Relaxed structures from a DFT study of perovskite SrTiO3 with 1 La for Sr and 1 Na for Sr in 8 formula units; lowest arrangement found, stress-free

They can include metastable forms, forms that only their symmetry keeps from distorting, and reference structures, such as a clean host or a free molecule. Many lattices were held, and may come from another functional. Learned potentials proposed many of the starting structures, and made any amorphous part.

A crystal, started in the perovskite structure (LaNaSr6Ti8O24), loosely relaxed in PBEsol with the lattice free:
{"group": "Pm", "cell": {"a": 7.771, "b": 7.738, "c": 7.789, "beta": 90.05}, "sites": [["La", "1a", 0.5073, 0, 0.0042], ["Na", "1b", 0.0105, 0.5, 0.506], ["O", "1a", 0.2243, 0, 0.7651], ["O", "1a", 0.2765, 0, 0.2258], ["O", "1a", 0.7182, 0, 0.2482], ["O", "1a", 0.773, 0, 0.7432], ["O", "1b", 0.2265, 0.5, 0.2624], ["O", "1b", 0.281, 0.5, 0.737], ["O", "1b", 0.7183, 0.5, 0.7573], ["O", "1b", 0.7676, 0.5, 0.2383], ["O", "2c", 0.2426, 0.2633, 0.9984], ["O", "2c", 0.2596, 0.2306, 0.4989], ["O", "2c", 0.4973, 0.2705, 0.2387], ["O", "2c", 0.4981, 0.2175, 0.7629], ["O", "2c", 0.7355, 0.2519, 0.4986], ["O", "2c", 0.7509, 0.2386, 0.9984], ["O", "2c", 0.998, 0.2214, 0.2532], ["O", "2c", 0.9987, 0.2748, 0.7438], ["Sr", "1a", 0.0036, 0, 0.0042], ["Sr", "1a", 0.0061, 0, 0.5075], ["Sr", "1a", 0.5055, 0, 0.5043], ["Sr", "1b", 0.0036, 0.5, 0.0029], ["Sr", "1b", 0.5021, 0.5, 0.0005], ["Sr", "1b", 0.5044, 0.5, 0.4972], ["Ti", "2c", 0.2535, 0.2528, 0.2568], ["Ti", "2c", 0.2536, 0.2519, 0.753], ["Ti", "2c", 0.7582, 0.252, 0.2565], ["Ti", "2c", 0.7589, 0.253, 0.7506]]}

A crystal, started in the perovskite structure (LaNaSr6Ti8O24), loosely relaxed in PBEsol with the lattice free:
{"group": "Pm", "cell": {"a": 7.776, "b": 7.74, "c": 7.786, "beta": 90.11}, "sites": [["La", "1a", 0.0045, 0, 0.4925], ["Na", "1b", 0.9992, 0.5, 0.989], ["O", "1a", 0.2333, 0, 0.7597], ["O", "1a", 0.2791, 0, 0.2387], ["O", "1a", 0.7464, 0, 0.2727], ["O", "1a", 0.7908, 0, 0.7261], ["O", "1b", 0.2444, 0.5, 0.2668], ["O", "1b", 0.2862, 0.5, 0.7313], ["O", "1b", 0.7338, 0.5, 0.7621], ["O", "1b", 0.78, 0.5, 0.2326], ["O", "2c", 0.01, 0.2705, 0.7519], ["O", "2c", 0.0103, 0.2219, 0.251], ["O", "2c", 0.249, 0.2306, 0.4994], ["O", "2c", 0.2684, 0.2598, 0.9993], ["O", "2c", 0.5107, 0.2252, 0.7419], ["O", "2c", 0.5108, 0.2683, 0.2562], ["O", "2c", 0.7517, 0.2269, 0.9988], ["O", "2c", 0.7697, 0.2645, 0.4993], ["Sr", "1a", 0.0026, 0, 0.9935], ["Sr", "1a", 0.5005, 0, 0.994], ["Sr", "1a", 0.5025, 0, 0.4936], ["Sr", "1b", 0.0066, 0.5, 0.4954], ["Sr", "1b", 0.5038, 0.5, 0.9968], ["Sr", "1b", 0.5087, 0.5, 0.4952], ["Ti", "2c", 0.2497, 0.253, 0.7466], ["Ti", "2c", 0.2534, 0.2519, 0.2413], ["Ti", "2c", 0.7525, 0.2523, 0.7451], ["Ti", "2c", 0.7547, 0.2523, 0.2406]]}

A crystal, started in the perovskite structure (LaNaSr6Ti8O24), relaxed in PBEsol with the lattice free:
{"group": "C2", "cell": {"a": 10.956, "b": 10.966, "c": 7.792, "beta": 90.05}, "sites": [["La", "2b", 0, 0.501, 0.5], ["Na", "2b", 0, 0.0035, 0.5], ["O", "2a", 0, 0.239, 0], ["O", "2a", 0, 0.7473, 0], ["O", "2b", 0, 0.2625, 0.5], ["O", "2b", 0, 0.7367, 0.5], ["O", "4c", 0.1081, 0.6048, 0.2529], ["O", "4c", 0.1086, 0.3878, 0.7534], ["O", "4c", 0.1117, 0.1085, 0.2601], ["O", "4c", 0.1126, 0.8845, 0.7474], ["O", "4c", 0.1377, 0.3583, 0.243], ["O", "4c", 0.1382, 0.6344, 0.7493], ["O", "4c", 0.1406, 0.8559, 0.2496], ["O", "4c", 0.1415, 0.1377, 0.7453], ["O", "4c", 0.2367, 0.4929, 0.4994], ["O", "4c", 0.2461, 0.9998, 0.0004], ["Sr", "2a", 0, 0.0006, 0], ["Sr", "2a", 0, 0.5011, 0], ["Sr", "4c", 0.2497, 0.2511, 0.4972], ["Sr", "4c", 0.2499, 0.7505, 0.9999], ["Ti", "4c", 0.0005, 0.7543, 0.2512], ["Ti", "4c", 0.0008, 0.2505, 0.2505], ["Ti", "4c", 0.2467, 0.0023, 0.2507], ["Ti", "4c", 0.2475, 0.0023, 0.7484]]}

A crystal, started in the perovskite structure (LaNaSr6Ti8O24), relaxed in r2SCAN+rVV10 with the lattice free:
{"group": "C2", "cell": {"a": 10.976, "b": 10.98, "c": 7.799, "beta": 90.03}, "sites": [["La", "2b", 0, 0.5, 0.5], ["Na", "2b", 0, 0.0024, 0.5], ["O", "2a", 0, 0.2415, 0], ["O", "2a", 0, 0.7492, 0], ["O", "2b", 0, 0.2608, 0.5], ["O", "2b", 0, 0.7376, 0.5], ["O", "4c", 0.1103, 0.6077, 0.2521], ["O", "4c", 0.1106, 0.3866, 0.7518], ["O", "4c", 0.1132, 0.1107, 0.2584], ["O", "4c", 0.1138, 0.8838, 0.7463], ["O", "4c", 0.136, 0.3609, 0.2452], ["O", "4c", 0.1364, 0.6334, 0.7502], ["O", "4c", 0.139, 0.8583, 0.25], ["O", "4c", 0.1395, 0.1366, 0.7466], ["O", "4c", 0.2382, 0.4952, 0.4996], ["O", "4c", 0.2463, 0.9994, 0.0002], ["Sr", "2a", 0, 0.5, 0], ["Sr", "2a", 0, 0.9997, 0], ["Sr", "4c", 0.2499, 0.25, 0.4978], ["Sr", "4c", 0.2499, 0.7497, 0.9997], ["Ti", "4c", 0.0004, 0.7535, 0.2512], ["Ti", "4c", 0.0006, 0.2485, 0.2508], ["Ti", "4c", 0.2469, 0.0009, 0.2509], ["Ti", "4c", 0.2471, 0.0009, 0.7486]]}

A crystal, started in the perovskite structure (LaNaSr6Ti8O24), relaxed in LDA with the lattice free:
{"group": "P-4m2", "cell": {"a": 7.669, "c": 7.735}, "sites": [["La", "1a", 0, 0, 0], ["Na", "1b", 0.5, 0.5, 0], ["O", "4h", 0.2369, 0.2369, 0], ["O", "4i", 0.2544, 0.2544, 0.5], ["O", "4j", 0, 0.2147, 0.7496], ["O", "4j", 0, 0.2785, 0.2535], ["O", "4k", 0.215, 0.5, 0.7519], ["O", "4k", 0.2794, 0.5, 0.2426], ["Sr", "1c", 0.5, 0.5, 0.5], ["Sr", "1d", 0, 0, 0.5], ["Sr", "2g", 0, 0.5, 0.0032], ["Sr", "2g", 0, 0.5, 0.4999], ["Ti", "8l", 0.2525, 0.2526, 0.751]]}
